Relaxed structures: P42/mnm RuIn3(100) on Cmc21 Si2N2O(110)

1 cell of RuIn3(100) on 2 of Si2N2O(110), with [010] along [1-12]; the film is strained by +3.8% and −4.4% in the plane and +0.5% along its normal. The learned potential PET-MAD placed the film on the substrate, for up to three pairs of terminations. DFT then relaxed up to 6 Å on each side of the interface, with the rest of the substrate held and the rest of the film rigid, and the same atoms of each slab alone.

The interface (42 In, 32 N, 16 O, 14 Ru and 32 Si atoms), relaxed in r2SCAN+rVV10:
136
Lattice="4.8488 5.2174 0 -4.8488 5.2174 0 0 0 56" pbc="T T F"
N 0.728 2.258 6.751
N 0.728 7.476 6.751
Si 2.231 2.621 7.167
Si 2.231 7.838 7.167
O -2.034 4.103 7.277
O 2.815 4.103 7.277
N -1.668 6.679 7.909
N 3.181 6.679 7.909
Si 0.028 1.683 8.151
Si 0.028 6.901 8.151
Si -2.423 5.224 8.43
Si 2.426 5.224 8.43
N -4.104 5.407 8.718
N 0.745 5.407 8.718
O 0.22 2.77 9.385
O 0.22 7.987 9.385
Si -0.003 4.314 9.836
Si -0.003 9.531 9.836
N -1.681 4.71 9.894
N 3.168 4.71 9.894
N -4.102 4.506 11.374
N 0.747 4.506 11.374
Si -2.429 4.879 11.438
Si 2.42 4.879 11.438
O -2.17 6.391 11.968
O 2.679 6.391 11.968
N -1.675 3.775 12.529
N 3.174 3.775 12.529
Si -0.001 4.005 12.845
Si -0.001 9.223 12.845
Si -2.425 7.545 13.083
Si 2.423 7.545 13.083
N 0.749 2.558 13.399
N 0.749 7.776 13.399
O -4.594 5.16 13.959
O 0.255 5.16 13.959
Si -0.001 1.455 14.495
Si -0.001 6.672 14.495
N -1.675 1.84 14.56
N -1.675 7.058 14.56
N 0.749 1.605 16.036
N 0.749 6.823 16.036
Si -2.425 7.208 16.102
Si 2.423 7.208 16.102
O -2.17 3.503 16.637
O 2.679 3.503 16.637
N -1.675 6.105 17.197
N 3.174 6.105 17.197
Si -0.001 1.118 17.513
Si -0.001 6.335 17.513
Si -2.426 4.658 17.751
Si 2.423 4.658 17.751
N -4.1 4.888 18.067
N 0.749 4.888 18.067
O 0.255 2.272 18.628
O 0.255 7.489 18.628
Si -0.001 3.783 19.162
N -1.679 4.135 19.216
N 3.174 4.186 19.232
Si -0.005 9.001 19.161
N 0.739 3.987 20.709
Si -2.425 4.351 20.748
N 0.752 9.146 20.71
Si 2.415 4.402 20.764
O -2.22 5.923 21.101
O 2.608 5.941 21.243
N -1.692 3.304 21.919
N -1.672 8.518 21.87
Si -0.002 3.51 22.194
Si 0.013 8.652 22.178
Si -2.422 7.006 22.297
Si 2.419 7.031 22.451
N 0.752 2.03 22.654
N 0.746 7.242 22.845
O 0.311 4.623 23.364
O 0.379 9.797 23.353
N -1.745 6.436 23.721
Si 0.067 0.962 23.825
N 3.237 6.433 23.819
Si -0.102 6.133 23.979
In -2.302 7.629 25.412
In 2.421 5.346 25.451
In 0.478 8.915 25.545
Ru 0.146 1.231 26.164
In -0.071 3.812 26.317
Ru 0.207 6.41 26.499
In -2.457 5.561 27.293
In 2.391 7.494 27.735
In 4.27 4.861 28.075
Ru -1.089 4.165 29.073
In 1.467 4.593 29.092
In -0.578 7.092 29.093
In -0.873 1.794 30.432
Ru 3.699 4.128 30.443
In -3.343 4.597 30.456
In 1.999 2.37 31.522
In -0.428 4.983 31.525
Ru 0.3 0.617 32.608
In 2.491 5.362 32.592
In 0.013 8.171 32.623
In 0.016 2.953 33.947
In -2.358 5.358 33.98
Ru 0.3 5.835 33.965
In 4.421 4.984 35.046
In 1.999 7.587 35.051
Ru -1.149 4.128 36.129
In 1.506 4.591 36.114
In -0.87 7.012 36.142
In -0.873 1.794 37.476
Ru 3.699 4.128 37.487
In -3.343 4.597 37.5
In 1.999 2.37 38.566
In -0.428 4.983 38.569
In 2.491 5.362 39.636
Ru 0.3 0.617 39.652
In 0.013 8.171 39.666
In 0.016 2.953 40.991
In -2.358 5.358 41.024
Ru 0.3 5.835 41.008
In 4.421 4.984 42.09
In 1.999 7.587 42.095
Ru -1.149 4.128 43.173
In 1.506 4.591 43.158
In -0.87 7.012 43.186
In -0.862 1.812 44.518
Ru 3.696 4.131 44.512
In -3.346 4.516 44.557
In 2.048 2.395 45.618
In -0.428 4.979 45.559
Ru 0.354 0.642 46.612
In 2.592 5.34 46.842
In 0.03 8.248 46.92
Ru 0.217 5.708 47.9
In -0.041 2.959 48.014
In -2.396 5.505 48.108
In 1.932 7.237 49.195

The strained slab of P42/mnm RuIn3(100) alone (42 In and 14 Ru atoms), relaxed in r2SCAN+rVV10:
56
Lattice="4.8488 5.2174 0 -4.8488 5.2174 0 0 0 38.4" pbc="T T F"
In -2.531 7.091 6.915
In 2.454 5.649 7.913
In 0.095 8.37 7.966
Ru 0.236 0.638 8.065
In 0.076 3.226 8.995
In -2.335 5.421 9.349
Ru 0.316 6.031 9.342
In 4.397 5.191 10.442
In 2.076 7.723 10.422
In 1.512 4.658 11.431
Ru -1.12 4.295 11.488
In -0.832 7.166 11.51
In -0.851 1.955 12.827
Ru 3.721 4.289 12.839
In -3.321 4.758 12.852
In 2.021 2.531 13.918
In -0.406 5.144 13.921
Ru 0.322 0.778 15.004
In 2.513 5.523 14.987
In 0.035 8.332 15.018
In 0.038 3.114 16.342
In -2.336 5.519 16.376
Ru 0.322 5.996 16.36
In 4.443 5.145 17.441
In 2.021 7.748 17.446
Ru -1.127 4.289 18.524
In 1.528 4.753 18.51
In -0.848 7.173 18.538
In -0.851 1.955 19.871
Ru 3.721 4.289 19.883
In -3.321 4.758 19.895
In 2.021 2.531 20.961
In -0.406 5.144 20.964
Ru 0.322 0.778 22.047
In 2.513 5.523 22.031
In 0.035 8.332 22.062
In 0.038 3.114 23.386
In -2.336 5.519 23.419
Ru 0.322 5.996 23.404
In 4.443 5.145 24.485
In 2.021 7.748 24.49
Ru -1.127 4.289 25.568
In 1.528 4.753 25.554
In -0.848 7.173 25.582
In -0.84 1.973 26.913
Ru 3.718 4.293 26.907
In -3.324 4.676 26.952
In 2.07 2.556 28.014
In -0.406 5.141 27.955
Ru 0.376 0.803 29.008
In 2.614 5.501 29.238
In 0.052 8.409 29.315
Ru 0.239 5.869 30.296
In -0.019 3.12 30.409
In -2.374 5.666 30.503
In 1.954 7.398 31.591
